Relaxed structures: P4/nmm LiOH(001) on Fd-3m C(100)

1 cell of LiOH(001) on 2 of C(100), with [010] along [001]; the film is strained by +1.6% and +1.6% in the plane and −1.3% along its normal. The learned potential PET-MAD placed the film on the substrate, for up to three pairs of terminations. DFT then relaxed up to 6 Å on each side of the interface, with the rest of the substrate held and the rest of the film rigid, and the same atoms of each slab alone.

The strained slab of P4/nmm LiOH(001) alone (10 H, 10 Li and 10 O atoms), relaxed in r2SCAN+rVV10:
30
Lattice="2.5165 2.5165 0 -2.5165 2.5165 0 0 0 33.6" pbc="T T F"
H 0.024 3.774 6.993
O 0.025 3.779 7.95
Li -1.235 2.521 8.769
Li 1.282 2.521 8.766
O 0.027 1.263 9.585
H 0.016 1.26 10.546
H 0.01 3.793 10.993
O 0.018 3.793 11.952
Li -1.241 2.534 12.773
Li 1.275 2.535 12.772
O 0.018 1.277 13.591
H 0.017 1.278 14.555
H 0.019 3.794 15.022
O 0.018 3.793 15.986
Li -1.241 2.534 16.807
Li 1.275 2.535 16.806
O 0.018 1.277 17.625
H 0.017 1.278 18.589
H 0.019 3.794 19.056
O 0.018 3.793 20.02
Li -1.241 2.534 20.841
Li 1.275 2.535 20.84
O 0.018 1.277 21.659
H 0.013 1.276 22.619
H -0.003 3.766 23.052
O 0.006 3.771 24.012
Li -1.256 2.513 24.832
Li 1.263 2.514 24.831
O 0.004 1.254 25.65
H 0.004 1.251 26.607
